Relaxed structures: Fm-3m PbSe(110) on P212121 KAs(001)

3 cells of PbSe(110) on 2 of KAs(001), with [001] along [100]; the film is strained by +4.2% and +1.8% in the plane and −1.9% along its normal. The learned potential PET-MAD placed the film on the substrate, for up to three pairs of terminations. DFT then relaxed up to 6 Å on each side of the interface, with the rest of the substrate held and the rest of the film rigid, and the same atoms of each slab alone.

The interface (32 As, 32 K, 33 Pb and 33 Se atoms), relaxed in r2SCAN+rVV10:
130
Lattice="6.4013 0 0 0 13.2668 0 0 0 60.48" pbc="T T F"
K 4.195 2.47 7.68
K 4.195 9.103 7.68
As 1.051 2.151 8.76
As 1.051 8.785 8.76
K 5.985 5.923 9.156
K 5.985 12.556 9.156
As 2.663 0.422 9.604
As 2.663 7.055 9.604
As 5.836 2.9 10.475
As 5.836 9.533 10.475
K 2.613 4.042 10.989
K 2.613 10.675 10.989
As 4.288 1.169 11.352
As 4.288 7.802 11.352
K 1.107 0.986 12.512
K 1.107 7.62 12.512
K 5.315 4.332 13.359
K 5.315 10.965 13.359
As 2.109 4.491 14.521
As 2.109 11.124 14.521
K 3.821 0.719 14.875
K 3.821 7.353 14.875
As 0.594 6.214 15.459
As 0.594 12.848 15.459
As 3.795 3.736 16.213
As 3.795 10.369 16.213
K 0.62 2.598 16.797
K 0.62 9.231 16.797
As 5.31 5.459 17.151
As 5.31 12.092 17.151
K 2.114 5.618 18.313
K 2.114 12.252 18.313
K 4.287 2.302 19.134
K 4.287 8.935 19.134
As 1.091 2.142 20.297
As 1.091 8.776 20.297
K 5.781 5.914 20.651
K 5.781 12.548 20.651
As 2.607 0.419 21.234
As 2.607 7.053 21.234
As 5.807 2.897 21.989
As 5.807 9.531 21.989
K 2.58 4.036 22.572
K 2.58 10.669 22.572
As 4.292 1.174 22.926
As 4.292 7.808 22.926
K 1.087 1.015 24.089
K 1.087 7.648 24.089
K 5.172 4.515 24.818
K 5.426 10.483 25.175
As 1.908 4.551 26.039
K 3.912 0.495 26.15
As 2.264 10.814 26.292
K 3.612 7.398 26.831
As 0.757 12.667 26.839
As 0.391 6.17 27.157
As 3.612 3.506 27.533
K 0.337 2.415 28.088
As 3.933 10.438 28.133
As 5.442 12.302 28.596
As 5.089 5.123 28.708
K 0.829 9.401 29.045
K 2.456 0.08 29.603
K 1.953 5.067 29.722
Pb 4.803 2.831 31.342
Se 1.181 2.544 31.472
Pb 4.707 7.078 31.488
Pb 4.919 11.498 31.504
Se 1.096 7.248 31.644
Se 1.306 11.383 31.734
Se 4.457 0.515 33.416
Se 4.458 4.866 33.364
Pb 1.37 0.429 33.571
Pb 1.375 4.878 33.592
Se 4.472 9.239 33.592
Pb 1.385 9.292 33.691
Pb 4.447 11.52 35.708
Pb 4.462 2.603 35.807
Se 1.505 2.685 35.775
Se 1.504 6.973 35.809
Pb 4.49 7.131 35.811
Se 1.513 11.536 35.861
Pb 1.387 0.436 37.89
Se 4.588 0.436 37.89
Pb 1.387 4.858 37.89
Se 4.588 4.858 37.89
Pb 1.387 9.28 37.89
Se 4.588 9.28 37.89
Se 1.387 2.647 40.021
Pb 4.588 2.647 40.021
Se 1.387 7.069 40.021
Pb 4.588 7.069 40.021
Se 1.387 11.491 40.021
Pb 4.588 11.491 40.021
Pb 1.387 0.436 42.152
Se 4.588 0.436 42.152
Pb 1.387 4.858 42.152
Se 4.588 4.858 42.152
Pb 1.387 9.28 42.152
Se 4.588 9.28 42.152
Se 1.387 2.647 44.283
Pb 4.588 2.647 44.283
Se 1.387 7.069 44.283
Pb 4.588 7.069 44.283
Se 1.387 11.491 44.283
Pb 4.588 11.491 44.283
Pb 1.387 0.436 46.414
Se 4.588 0.436 46.414
Pb 1.387 4.858 46.414
Se 4.588 4.858 46.414
Pb 1.387 9.28 46.414
Se 4.588 9.28 46.414
Se 1.562 2.648 48.466
Pb 4.397 2.646 48.47
Se 1.562 7.07 48.466
Pb 4.397 7.068 48.47
Se 1.562 11.493 48.466
Pb 4.397 11.49 48.47
Pb 1.288 0.438 50.854
Se 4.418 0.44 50.857
Pb 1.288 4.86 50.854
Se 4.418 4.862 50.857
Pb 1.288 9.282 50.854
Se 4.418 9.284 50.857
Se 1.105 2.65 52.745
Pb 4.717 2.652 52.723
Se 1.105 7.072 52.745
Pb 4.717 7.074 52.723
Se 1.105 11.495 52.745
Pb 4.717 11.496 52.723

The strained slab of Fm-3m PbSe(110) alone (33 Pb and 33 Se atoms), relaxed in r2SCAN+rVV10:
66
Lattice="6.4013 0 0 0 13.2668 0 0 0 34.56" pbc="T T F"
Se 1.255 2.645 6.691
Pb 4.886 2.638 6.729
Se 1.564 7.06 6.676
Pb 4.337 7.052 6.728
Se 1.558 11.49 6.684
Pb 4.331 11.491 6.733
Pb 1.409 0.429 8.588
Se 4.604 0.431 8.615
Se 4.586 4.845 8.609
Pb 1.401 4.855 8.587
Pb 1.396 9.268 8.581
Se 4.613 9.271 8.591
Se 1.589 2.638 10.967
Pb 4.433 2.642 10.967
Se 1.615 7.062 10.971
Pb 4.463 7.063 10.969
Se 1.241 11.483 10.966
Pb 4.79 11.485 10.974
Pb 1.423 0.428 13.029
Se 4.624 0.428 13.029
Pb 1.423 4.85 13.029
Se 4.624 4.85 13.029
Pb 1.423 9.272 13.029
Se 4.624 9.272 13.029
Se 1.423 2.639 15.16
Pb 4.624 2.639 15.16
Se 1.423 7.061 15.16
Pb 4.624 7.061 15.16
Se 1.423 11.483 15.16
Pb 4.624 11.483 15.16
Pb 1.423 0.428 17.291
Se 4.624 0.428 17.291
Pb 1.423 4.85 17.291
Se 4.624 4.85 17.291
Pb 1.423 9.272 17.291
Se 4.624 9.272 17.291
Se 1.423 2.639 19.422
Pb 4.624 2.639 19.422
Se 1.423 7.061 19.422
Pb 4.624 7.061 19.422
Se 1.423 11.483 19.422
Pb 4.624 11.483 19.422
Pb 1.423 0.428 21.553
Se 4.624 0.428 21.553
Pb 1.423 4.85 21.553
Se 4.624 4.85 21.553
Pb 1.423 9.272 21.553
Se 4.624 9.272 21.553
Se 1.598 2.64 23.605
Pb 4.434 2.638 23.609
Se 1.598 7.062 23.605
Pb 4.434 7.06 23.609
Se 1.598 11.485 23.605
Pb 4.434 11.482 23.609
Pb 1.324 0.43 25.992
Se 4.454 0.432 25.996
Pb 1.324 4.852 25.992
Se 4.454 4.854 25.996
Pb 1.324 9.274 25.992
Se 4.454 9.276 25.996
Se 1.141 2.642 27.884
Pb 4.753 2.644 27.862
Se 1.141 7.064 27.884
Pb 4.753 7.066 27.862
Se 1.141 11.487 27.884
Pb 4.753 11.489 27.862
